Relaxed structures: Ti3In on amorphous Al2O3

The learned potential PET-MAD made the oxide and the electrode by melting and quenching. DFT then relaxed the atoms toward forces of 0.1 eV/Å.

A periodic stack of oxide and electrode (Al58In15O87Ti46), relaxed in r2SCAN:
206
Lattice="10.5 0 0 0 10.5 0 0 0 26.3802" pbc="T T T"
O 7.264 8.507 0.005
Al 9.745 3.319 0.401
O 1.479 6.01 0.528
O 6.707 5.947 0.555
Al 10.332 6.332 0.73
O 8.829 1.862 1.029
O 1.027 3.175 1.065
O 3.725 4.488 1.091
O 4.157 1.607 1.155
O 6.259 3.365 1.156
Al 7.051 1.775 1.327
O 2.006 9.455 1.351
O 6.398 0.139 1.529
Al 9.629 0.343 1.535
O 9.585 4.86 1.45
Al 4.638 10.301 1.477
Al 6.956 8.948 1.732
Al 4.625 3.15 1.838
Al 2.456 5.482 1.829
O 5.196 8.508 1.864
O 10.322 7.626 2.031
O 0.524 0.996 2.289
Al 6.684 5.913 2.337
Al 1.427 8.244 2.456
O 2.725 7.094 2.647
O 8.562 9.777 2.62
O 7.509 7.467 2.668
Al 2.047 0.239 2.842
Al 1.063 2.8 2.802
Al 4.381 7.545 3.107
O 3.796 10.34 3.052
O 7.356 1.929 3.187
O 7.507 4.617 3.194
Al 9.244 4.599 3.196
O 5.135 5.946 3.16
O 1.831 4.591 3.252
Al 9.095 7.755 3.351
O 5.033 3.274 3.529
O 2.313 1.863 3.613
O 10.138 3.208 3.794
O 1.214 9.413 3.826
Al 7.801 0.423 3.986
O 9.508 6.089 4.033
Al 6.816 3.323 4.269
Al 4.538 4.662 4.538
Al 4.655 10.155 4.602
O 4.497 8.388 4.654
O 6.343 10.38 4.661
O 9.364 0.58 4.871
Al 2.073 5.045 5.003
O 9.566 8.271 5.02
O 3.523 6.049 5.126
Al 0.032 9.754 5.187
Al 2.575 2.032 5.347
Al 9.729 2.309 5.401
O 3.13 3.681 5.431
O 8.111 3.074 5.505
O 5.943 4.43 5.527
O 3.449 0.481 5.699
Al 9.877 6.597 5.682
O 0.943 1.968 6.027
O 0.94 5.87 5.988
Al 4.198 7.377 6.066
O 0.875 9.707 6.704
O 5.609 6.8 6.902
Al 2.611 10.059 7.036
O 9.14 5.818 7.055
O 3.239 8.405 7.074
Al 5.968 5.033 7.188
Ti 8.537 3.844 7.393
Ti 0.23 2.317 7.936
Ti 0.502 5.162 7.936
Ti 0.237 9.399 8.683
Ti 5.846 7.194 8.841
In 7.865 9.365 8.944
Ti 8.705 6.474 8.961
Ti 3.369 8.2 9.059
In 3.639 5.364 9.291
In 2.699 0.799 9.362
Ti 8.101 1.733 9.477
Ti 6.786 4.482 9.632
Ti 5.331 10.083 9.749
Ti 9.437 3.972 10.011
In 1.67 3.481 10.054
Ti 0.801 6.679 10.21
Ti 0.034 0.959 10.505
Ti 4.382 2.845 10.867
Ti 1.593 9.188 11.096
Ti 9.442 8.468 11.154
Ti 6.542 7.983 11.492
Ti 5.274 5.437 11.663
Ti 7.195 0.132 11.786
Ti 3.986 0.248 11.922
Ti 6.742 3.04 11.861
Ti 8.293 5.925 11.865
Ti 3.742 7.909 11.889
Ti 2.553 5.202 12.194
Ti 8.983 2.169 12.299
Ti 1.979 2.117 12.763
In 10.434 4.382 13.017
Ti 0.822 7.244 13.052
In 10.362 10.328 13.219
Ti 4.364 3.803 13.665
Ti 8.138 8.509 13.69
Ti 2.577 9.589 13.821
Ti 5.444 1.474 13.873
Ti 6.304 6.499 13.872
Ti 5.477 9.275 13.901
Ti 3.407 6.754 14.278
Ti 7.875 0.87 14.374
Ti 7.152 3.835 14.456
Ti 2.086 4.182 14.846
In 8.983 6.122 14.989
Ti 0.182 1.989 15.143
Ti 3.068 1.487 15.191
In 0.86 8.255 15.746
Ti 4.858 5.468 16.044
Ti 5.103 2.888 16.266
Ti 6.88 7.71 16.286
Ti 6.159 0.167 16.361
In 4.065 8.678 16.401
In 8.989 9.85 16.57
In 7.994 2.361 16.816
In 10.153 4.309 16.992
In 2.204 6.119 16.998
In 1.194 0.385 17.252
Ti 2.356 3.061 17.411
Ti 7.274 5.195 17.439
Ti 9.475 7.166 17.692
In 3.99 0.794 18.038
O 2.284 3.574 19.325
O 6.953 4.843 19.409
Al 2.511 5.352 19.473
Al 8.646 4.096 19.688
O 9.328 7.745 19.651
O 6.72 9.802 19.778
O 3.523 8.54 19.866
O 6.115 7.354 19.961
Al 7.667 8.262 20.002
O 7.991 2.373 20.128
Al 5.156 8.899 20.15
O 10.273 3.339 20.273
Al 5.686 5.68 20.344
O 1.428 6.586 20.405
Al 6.981 0.938 20.507
O 0.522 1.062 20.643
Al 1.491 2.706 20.619
O 3.925 5.388 20.58
Al 10.221 6.839 20.902
Al 9.459 1.8 21.033
O 9.26 5.371 21.003
Al 2.603 7.793 21.089
O 5.56 1.249 21.405
O 8.454 0.367 21.523
O 2.646 1.611 21.672
Al 1.463 0.313 21.88
O 1.612 4.184 21.878
O 7.773 8.181 21.867
O 5.242 8.837 21.943
O 1.628 9.059 21.859
Al 10.309 4.273 22.009
O 6.074 5.699 22.169
Al 4.25 1.884 22.293
Al 3.127 5.029 22.409
O 3.178 6.929 22.535
O 9.793 2.658 22.557
O 4.397 3.624 22.604
O 10.377 7.227 22.701
Al 6.325 7.419 22.726
Al 8.232 9.658 22.743
Al 5.946 4.223 23.213
O 0.639 0.093 23.448
O 7.186 2.989 23.402
Al 0.698 8.731 23.398
Al 5.179 9.761 23.423
O 9.586 4.862 23.603
O 6.849 10.25 23.679
O 4.362 0.817 23.794
Al 9.165 6.519 23.938
O 9.317 9.008 23.996
Al 9.028 3.17 24.082
O 2.952 5.31 24.233
O 7.372 6.855 24.196
O 5.182 8.105 24.201
Al 7.075 1.407 24.275
Al 3.378 7.113 24.348
O 8.773 1.324 24.514
O 2.043 8.448 24.711
Al 10.394 0.785 24.928
O 5.601 4.496 24.942
O 0.124 2.713 25.22
O 3.348 2.901 25.413
Al 4.406 1.397 25.634
Al 3.904 4.759 25.613
Al 6.092 7.199 25.649
O 1.58 0.749 25.746
O 6.177 1.618 25.732
O 8.4 3.849 25.698
O 9.616 7.048 25.663
Al 8.86 8.687 25.669
O 4.336 6.599 25.84
Al 1.742 2.499 25.968
Al 2.364 9.685 26.012
O 4.073 10.117 26.118
Al 6.821 4.347 26.194
O 9.795 10.034 26.343

A periodic stack of oxide and electrode (Al58In15O87Ti46), relaxed in r2SCAN:
206
Lattice="10.5 0 0 0 10.5 0 0 0 27.0007" pbc="T T T"
Al 0.467 0.278 0.019
O 6.218 3.268 0.229
Al 2.813 5.808 0.245
O 3.576 4.111 0.262
O 4.048 1.194 0.493
O 8.936 4.647 0.463
Al 5.795 1.601 0.632
O 6.213 5.748 0.55
Al 2.886 2.52 0.73
Al 3.571 9.93 0.711
O 1.781 9.694 0.764
O 9.912 7.575 0.928
Al 1.182 7.853 0.936
O 1.235 5.782 1.028
Al 7.269 4.444 1.108
Al 5.709 7.446 1.257
O 3.99 6.682 1.422
O 10.285 1.091 1.632
Al 10.064 5.591 1.56
O 4.934 9.335 1.683
O 6.07 1.356 2.356
O 2.375 2.494 2.421
O 7.911 9.727 2.444
Al 0.561 2.343 2.631
O 1.867 7.75 2.598
O 0.111 4.095 2.663
O 7.288 3.98 2.8
O 8.91 6.31 2.82
O 6.553 7.567 2.804
Al 6.178 10.054 2.786
Al 9.323 0.281 3.086
Al 3.233 6.67 3.061
Al 8.367 8.105 3.205
O 2.706 5.054 3.536
O 9.971 9.04 3.497
Al 6.638 2.509 3.7
Al 3.094 3.369 3.878
Al 8.072 5.186 3.929
O 0.173 1.289 4.036
O 8.075 1.386 3.994
Al 0.879 8.14 3.97
Al 0.768 4.849 4.228
O 4.663 2.757 4.429
O 4.088 7.476 4.365
O 5.773 9.626 4.421
Al 6.027 7.659 4.622
O 6.664 5.852 4.835
O 0.869 6.562 4.798
O 1.595 3.315 4.933
O 9.49 4.715 4.88
O 7.87 8.076 4.931
O 1.725 9.095 5.146
O 6.995 3.252 5.383
Al 0.597 1.997 5.588
Al 8.154 1.443 5.791
Al 3.38 8.406 5.79
O 9.139 10.37 6.068
O 6.358 1.1 6.24
Al 5.212 2.596 6.209
Al 0.387 9.812 6.169
Al 5.567 9.993 6.163
Al 6.663 4.848 6.259
O 9.575 2.494 6.361
O 5.429 8.107 6.373
O 3.797 10.063 6.404
Al 8.476 8.624 6.511
O 1.309 0.769 6.624
Al 9.547 4.249 6.584
O 10.258 8.204 6.636
Al 0.88 6.815 6.654
O 0.578 5.056 6.949
O 5.18 4.271 6.958
O 2.557 7.365 6.991
O 3.921 2.07 7.346
O 8.104 4.888 7.259
Al 2.874 0.644 7.578
Ti 6.201 7.919 8.197
Ti 1.687 4.788 8.568
Ti 4.982 5.246 8.705
In 7.176 0.028 8.901
Ti 7.709 5.671 9.012
Ti 2.72 7.335 9.015
Ti 3.876 2.631 9.332
Ti 8.606 8.12 9.393
In 4.411 9.773 9.559
In 7.183 2.728 9.686
In 0.582 9.273 9.893
Ti 0.94 2.991 10.116
Ti 0.196 6.407 10.213
Ti 2.385 0.787 10.72
Ti 3.188 5.274 10.663
Ti 9.271 0.963 10.802
Ti 5.112 7.179 10.787
Ti 9.057 4.103 11.269
Ti 5.765 4.41 11.396
Ti 7.697 6.465 11.576
In 7.274 9.483 11.642
Ti 5.335 1.499 11.657
Ti 2.037 7.637 12.03
Ti 3.124 2.964 12.088
Ti 1.003 5.169 12.366
In 4.081 9.503 12.406
Ti 0.297 2.445 12.653
In 0.716 10.154 12.747
Ti 9.822 7.48 12.798
Ti 7.842 2.408 13.057
In 3.949 5.831 13.481
Ti 6.169 7.792 13.573
Ti 6.881 5.125 13.951
Ti 5.775 0.411 14.148
Ti 2.931 1.111 14.117
Ti 5.107 2.945 14.087
Ti 9.613 4.515 14.095
Ti 8.621 10.291 14.079
Ti 2.046 3.838 14.588
Ti 0.974 6.529 14.685
Ti 0.318 8.934 15.158
Ti 3.61 8.944 15.232
Ti 10.432 1.683 15.28
Ti 8.365 7.141 15.339
Ti 7.612 1.838 15.768
Ti 6.523 9.213 15.851
Ti 5.666 6.674 16.085
Ti 4.471 0.867 16.503
Ti 7.863 4.645 16.523
In 4.868 3.941 16.789
In 0.247 4.6 16.814
In 2.799 6.567 16.823
Ti 9.297 10.279 16.825
In 2.198 2.359 17.093
Ti 1.769 10.084 17.311
In 10.28 7.479 17.634
Ti 4.575 8.734 17.867
Ti 9.694 2.319 18.101
Ti 7.238 7.59 18.14
In 6.804 0.062 18.302
In 6.92 2.895 18.57
O 1.595 10.042 19.302
Al 10.404 0.199 19.455
O 3.828 8.402 19.709
O 10.437 1.988 19.97
Al 0.609 6.462 20.03
O 6.722 7.046 20.067
O 1.598 5.1 20.311
Al 2.393 9.116 20.526
Al 5.025 7.405 20.554
O 9.629 9.721 20.607
O 5.997 2.845 20.68
O 4.457 5.677 20.764
O 9.576 6.732 21.046
Al 5.626 4.44 21.246
O 1.573 7.643 21.178
Al 2.869 4.695 21.376
Al 7.833 6.582 21.363
Al 0.444 2.712 21.536
O 2.248 2.961 21.732
Al 9.623 8.446 21.674
O 7.187 0.323 21.939
O 5.244 8.62 21.897
Al 6.085 1.708 22.006
O 2.523 10.008 22.087
O 6.996 5.208 22.174
O 10.297 4.092 22.371
O 7.976 8.061 22.379
O 4.495 3.818 22.514
O 10.251 1.299 22.638
O 4.588 1.033 22.744
Al 6.782 9.283 22.761
Al 8.501 1.114 22.949
O 2.86 5.666 22.943
Al 1.926 7.173 22.87
Al 4.117 9.637 22.934
Al 3.325 2.302 23.001
O 0.144 8.989 22.995
O 7.333 2.542 23.126
Al 0.986 0.061 23.367
Al 7.22 4.228 23.704
Al 10.339 5.019 23.794
O 3.091 8.229 23.789
O 2.02 1.391 23.928
O 0.548 6.674 23.903
Al 4.048 4.815 24.029
O 5.653 9.413 24.156
O 8.222 10.489 24.251
O 3.206 3.367 24.587
O 8.678 4.729 24.552
Al 10.414 8.345 24.623
O 5.767 4.539 24.732
Al 1.677 2.664 25.108
O 0.503 3.999 25.185
O 0.701 9.936 25.185
O 9.006 7.766 25.338
Al 3.398 7.749 25.428
O 3.968 5.999 25.619
Al 8.287 0.633 25.862
Al 9.372 3.817 25.936
Al 5.927 9.435 25.89
O 8.993 2.173 25.968
O 4.214 9.071 26.26
O 6.568 0.51 26.467
Al 5.224 4.677 26.472
O 2.077 7.386 26.467
O 1.538 1.908 26.715
Al 8.672 8.357 26.897
O 9.242 10.059 26.886
O 6.82 8.3 26.964

A periodic stack of oxide and electrode (Al58In15O87Ti46), relaxed in r2SCAN:
206
Lattice="10.5 0 0 0 10.5 0 0 0 27.0276" pbc="T T T"
O 4.66 2.149 0.054
O 10.209 7.09 0.154
O 6.019 10.131 0.206
O 6.832 3.869 0.341
Al 5.83 8.427 0.358
Al 5.132 3.822 0.501
O 0.406 1.397 0.653
Al 0.603 3.174 0.849
O 7.531 7.88 0.783
Al 2.453 5.051 0.942
Al 5.763 1.058 1.075
O 0.478 9.311 1.19
O 4.4 8.241 1.333
Al 7.947 3.338 1.544
O 2.219 3.404 1.662
O 7.441 1.575 1.753
O 9.699 3.695 1.814
O 1.688 6.306 1.914
Al 0.323 7.571 1.894
Al 0.848 0.318 2.041
O 4.799 3.839 2.289
O 4.77 1.188 2.58
O 6.14 6.667 2.633
O 9.287 6.698 2.634
Al 7.71 7.519 2.566
Al 3.402 2.554 2.717
O 2.355 0.76 2.809
Al 8.185 0.458 2.929
O 7.63 4.406 2.925
Al 4.608 7.559 2.876
O 9.97 0.492 3.126
Al 5.95 4.949 3.108
O 7.628 9.258 3.154
Al 9.362 4.975 3.382
Al 3.825 0.027 3.535
O 3.742 6.215 3.585
Al 1.921 6.329 3.724
O 0.993 7.942 3.681
O 0.513 5.171 4.109
O 4.418 8.908 4.074
O 2.901 3.076 4.394
O 8.017 1.032 4.582
O 5.797 5.098 4.819
O 7.569 7.252 4.837
Al 9.972 0.591 4.934
Al 7.707 8.966 4.972
O 3.877 0.68 5.161
O 10.415 2.234 5.337
O 8.734 4.663 5.291
Al 0.348 8.546 5.27
Al 4.127 5.721 5.438
O 9.32 9.471 5.361
O 2.358 6.086 5.511
O 1.13 10.172 5.537
Al 1.481 3.002 5.603
Al 7.292 5.699 5.609
Al 3.988 2.487 5.77
Al 0.684 5.731 5.897
Al 4.839 8.907 5.912
O 6.434 9.835 5.905
Al 6.997 1.145 6.008
O 5.711 2.322 6.175
O 0.003 7.229 6.307
O 4.845 7.166 6.326
Al 2.576 0.242 6.381
Al 9.431 3.398 6.45
O 4.152 4.223 6.526
O 0.618 4.171 6.649
O 2.469 1.992 6.688
O 8.224 2.099 6.941
O 3.632 9.502 7.095
O 6.743 5.326 7.259
Al 5.707 3.742 7.411
Ti 5.182 6.421 8.25
Ti 8.142 2.393 8.868
In 9.336 7.264 9.136
Ti 3.853 9.007 9.052
In 0.477 1.738 9.344
Ti 7.413 5.044 9.26
In 1.701 6.968 9.315
In 6.086 0.617 9.778
Ti 2.644 4.285 9.788
In 8.874 10.067 9.92
Ti 10.091 4.342 9.996
In 3.29 1.26 10.068
Ti 5.346 3.555 10.063
Ti 6.482 7.996 10.343
Ti 1.35 9.589 10.294
Ti 4.158 6.602 10.637
Ti 7.694 3.084 11.51
Ti 1.59 2.898 11.774
In 8.738 6.19 11.885
Ti 4.553 9.626 11.899
Ti 1.183 5.688 12.02
Ti 9.849 1.262 12.133
Ti 6.144 5.031 12.172
Ti 4.941 2.235 12.44
Ti 3.592 4.689 12.448
Ti 10.116 8.801 12.438
In 7.207 0.174 12.466
Ti 2.347 8.104 12.486
Ti 1.897 0.204 12.634
Ti 4.796 7.077 13.179
In 9.81 3.865 13.393
Ti 7.28 8.024 13.613
Ti 7.44 2.433 14.44
Ti 3.499 1.44 14.549
Ti 2.024 3.927 14.451
Ti 10.187 6.724 14.645
Ti 3.855 9.068 14.574
Ti 0.713 1.52 14.733
Ti 5.089 4.03 14.671
Ti 9.037 10.411 14.653
Ti 7.752 5.336 14.86
Ti 1.102 9.254 14.88
Ti 2.626 6.743 15.001
Ti 6.202 10.112 15.102
Ti 5.629 7.1 15.781
Ti 8.155 8.374 16.229
Ti 9.71 3.29 16.287
Ti 2.087 2.533 16.805
Ti 2.833 10.3 16.815
In 5.002 1.857 16.904
Ti 6.976 3.949 16.968
In 1.149 5.285 17.004
Ti 0.126 0.469 17.119
In 7.832 0.989 17.095
In 4.029 4.933 17.165
In 0.411 8.065 17.336
Ti 8.875 5.805 17.606
Ti 3.386 7.669 17.767
Ti 5.437 9.572 17.936
In 6.4 6.738 18.401
Ti 10.113 3.767 19.07
Al 7.286 3.738 19.806
O 3.244 7.464 19.753
O 5.287 9.923 19.929
O 1.208 4.664 20.111
O 8.809 2.847 20.17
Al 1.942 6.306 20.221
O 5.932 2.502 20.634
O 0.562 7.32 20.604
Al 3.98 8.868 20.619
O 0.667 2.041 20.723
Al 8.744 6.334 20.801
O 2.459 9.873 20.752
Al 6.15 0.697 20.874
O 10.15 10.194 20.943
O 3.038 2.449 21.022
Al 0.905 8.978 20.992
O 7.442 5.042 21.115
O 7.857 0.495 21.198
Al 9.461 1.496 21.166
O 8.159 7.931 21.199
Al 2.016 0.981 21.29
Al 1.559 3.47 21.296
Al 4.543 3.15 21.528
O 4.733 4.908 21.717
Al 8.649 9.469 21.684
O 2.372 6.198 22.034
O 4.407 8.23 22.243
O 9.648 6.002 22.414
O 5.426 0.415 22.469
Al 6.387 4.872 22.474
Al 4.089 6.403 22.687
Al 0.772 6.803 22.676
O 0.914 8.567 22.74
O 9.639 2.142 22.87
O 1.507 0.692 22.974
O 1.55 3.568 23.065
O 6.765 3.297 23.207
O 4.338 2.858 23.302
O 5.981 6.294 23.412
O 9.104 9.739 23.406
Al 4.861 9.532 23.708
Al 5.692 1.705 23.759
Al 0.389 9.914 23.813
Al 0.802 2.078 23.91
Al 8.316 2.738 23.892
Al 3.032 3.759 24.091
Al 9.334 5.696 24.15
O 3.604 5.473 24.309
O 6.571 9.059 24.302
O 7.366 1.314 24.527
O 0.502 6.253 24.451
Al 6.646 7.321 24.635
O 4.617 0.601 24.736
O 9.005 4.109 24.682
Al 7.974 10.161 24.717
O 3.816 8.436 24.752
O 0.038 0.932 25.021
O 8.327 6.955 25.073
O 2.414 2.516 25.201
O 0.868 9.091 25.339
Al 3.983 6.485 25.764
Al 3.505 1.266 25.931
Al 2.531 8.866 25.87
Al 0.867 6.289 26.146
O 5.622 7.144 26.079
O 8.924 9.642 26.163
O 2.425 7.103 26.403
Al 0.214 10.393 26.493
Al 8.793 7.911 26.58
O 2.593 10.453 26.614
O 1.085 4.648 26.849
O 3.977 5.079 27.024

A periodic stack of oxide and electrode (Al58In15O87Ti46), relaxed in r2SCAN:
206
Lattice="10.5 0 0 0 10.5 0 0 0 27.2341" pbc="T T T"
O 8.182 9.762 0.031
Al 3.907 1.348 0.243
O 4.815 2.875 0.237
Al 2.235 5.619 0.443
O 5.863 7.584 0.446
Al 9.464 5.431 0.49
O 5.271 0.031 0.567
Al 4.629 8.891 0.663
Al 10.013 9.752 0.721
Al 6.443 3.284 0.782
O 8.853 3.732 0.776
Al 6.973 0.107 0.984
O 10.061 0.971 1.01
O 0.592 5.167 1.001
O 1.365 9.665 1.04
O 7.345 1.804 1.06
O 8.365 6.561 1.053
O 2.408 7.209 1.268
Al 1.412 0.972 1.534
Al 6.772 6.504 1.611
O 5.988 4.856 1.659
Al 9.123 2.235 1.807
O 3.228 1.377 2.049
O 2.752 4.633 2.026
O 9.665 8.824 2.16
O 4.179 8.972 2.378
O 0.591 2.608 2.526
Al 1.054 4.33 2.546
Al 4.402 4.819 2.561
O 6.988 9.765 2.601
Al 3.103 7.631 2.84
O 7.066 7.191 3.249
Al 8.235 8.578 3.182
O 1.017 0.224 3.34
O 4.413 6.446 3.251
O 8.428 2.098 3.368
Al 0.429 9.071 3.426
Al 3.889 2.01 3.549
Al 5.377 9.716 3.523
O 5.343 0.969 3.838
O 4.734 3.602 3.779
O 0.26 4.869 3.949
O 1.797 8.012 3.996
Al 0.892 1.772 4.145
Al 7.125 1.447 4.3
Al 5.703 6.999 4.433
O 9.482 8.59 4.474
O 2.478 2.543 4.571
O 5.265 8.597 4.81
O 7.794 0.161 5.237
O 6.746 2.771 5.412
Al 5.438 3.942 5.442
O 6.06 5.617 5.465
O 2.634 5.723 5.492
O 0.094 1.427 5.622
Al 10.333 5.031 5.611
Al 1.838 7.241 5.723
Al 2.553 4.012 5.821
O 0.136 6.74 6.065
Al 9.406 8.007 6.129
Al 9.186 0.48 6.169
O 8.678 4.702 6.173
O 4.116 3.633 6.547
O 0.891 3.817 6.469
O 7.855 7.456 6.634
Al 7.882 3.187 6.694
Al 7.269 5.775 6.868
O 2.059 8.535 6.937
O 9.866 9.511 6.933
O 8.94 1.929 7.261
Al 0.283 2.344 7.347
O 6.653 4.062 7.609
O 1.147 0.864 7.968
In 5.551 10.444 8.024
Al 0.782 9.493 8.06
Ti 3.053 1.05 8.555
Ti 4.753 3.543 8.573
Ti 3.225 8.597 8.572
Ti 7.503 7.687 8.673
In 5.044 6.57 9.133
Ti 7.422 4.86 9.401
In 7.468 1.533 9.654
Ti 2.251 6.056 9.771
In 10.249 3.784 9.902
In 9.724 6.634 10.015
Ti 1.004 0.916 10.219
Ti 2.61 2.998 10.366
In 9.046 9.752 10.403
Ti 6 9.22 10.505
Ti 1.307 8.59 10.604
Ti 5.003 1.864 10.893
Ti 3.554 10.226 11.075
Ti 4.445 4.739 11.202
Ti 6.929 6.504 11.405
Ti 3.817 7.508 11.724
Ti 9.24 1.894 11.79
Ti 6.829 3.644 11.813
Ti 1.042 6.458 12.324
Ti 6.974 0.417 12.415
Ti 8.919 4.91 12.61
Ti 9.16 8.072 12.65
Ti 0.876 3.523 12.675
Ti 2.155 1.257 12.769
Ti 2.155 9.012 13.234
Ti 10.445 10.417 13.279
Ti 4.24 2.869 13.379
In 6.205 8.326 13.371
Ti 2.927 5.212 13.604
Ti 5.65 5.4 13.682
Ti 4.484 10.483 13.757
Ti 6.665 2.421 14.338
Ti 9.509 2.363 14.371
Ti 8.323 10.081 14.604
Ti 0.118 5.19 14.667
Ti 8.298 6.843 14.709
Ti 3.728 7.613 14.854
Ti 0.36 8.082 15.078
Ti 2.005 2.594 15.238
Ti 7.855 4.51 15.365
Ti 2.66 9.892 15.755
Ti 4.347 4.395 15.852
Ti 5.909 9.421 16.029
Ti 0.128 0.281 16.098
In 4.637 1.608 16.332
In 6.199 6.533 16.696
In 7.861 1.51 16.777
In 1.988 5.83 16.792
In 10.335 3.26 17.046
In 8.732 8.735 17.111
Ti 9.335 5.927 17.291
Ti 6.251 3.793 17.751
In 3.905 8.108 17.808
Ti 1.006 8.372 17.903
In 2.169 1.044 18.021
Ti 3.413 3.647 18.195
O 8.893 5.631 19.137
O 5.015 4.089 19.269
Al 9.903 4.229 19.717
Al 9.897 6.99 19.779
O 0.737 8.239 19.874
O 0.225 2.688 20.269
O 0.454 5.538 20.463
Al 1.95 2.401 20.589
Al 5.156 4.956 20.798
O 6.656 5.896 20.847
O 8.71 7.803 20.873
O 8.694 0.49 20.995
O 8.59 3.624 20.958
Al 9.401 2.018 21.205
Al 1.981 5.451 21.337
O 3.751 5.936 21.298
O 1.987 0.852 21.399
Al 1.413 8.64 21.408
Al 8.934 9.424 21.599
O 3.101 9.019 21.656
Al 7.513 4.668 21.819
O 2.159 3.765 21.901
Al 7.239 7.274 21.87
O 5.954 3.842 22.096
Al 3.407 0.304 22.19
O 1.717 6.98 22.327
O 0.093 9.353 22.343
Al 3.75 7.479 22.399
O 5.54 7.69 22.455
O 4.01 1.983 22.609
O 7.594 8.983 22.715
O 9.793 2.079 22.938
O 8.018 5.932 23.006
Al 5.564 2.523 23.278
Al 5.996 9.128 23.412
O 4.559 10.124 23.37
Al 3.042 3.447 23.489
O 6.985 1.641 23.763
O 0.003 4.979 23.857
Al 0.1 3.222 24.039
O 2.71 5.225 24.038
Al 1.242 6.307 24.044
Al 8.639 1.321 24.096
Al 0.255 9.305 24.1
O 10.387 7.515 24.243
O 3.445 7.761 24.199
O 1.715 2.581 24.442
Al 9.088 6.234 24.433
O 4.595 3.419 24.503
O 9.233 10.184 24.625
O 1.727 10.099 24.673
Al 3.884 9.482 25
O 9.341 2.559 25.249
O 5.725 8.886 25.169
Al 3.509 6.282 25.279
O 5.319 5.994 25.39
O 7.951 7.46 25.353
Al 2.151 1.162 25.456
O 3.839 0.708 25.708
Al 8.774 8.924 25.849
Al 6.26 7.363 25.881
Al 4.987 4.191 26.031
O 9.173 5.25 25.973
O 1.794 6.709 26.054
Al 8.475 3.664 26.237
O 6.766 3.865 26.349
O 10.417 8.705 26.543
O 3.425 8.753 26.638
O 3.535 5.041 26.673
Al 1.724 8.306 27.115
O 2.041 1.587 27.158
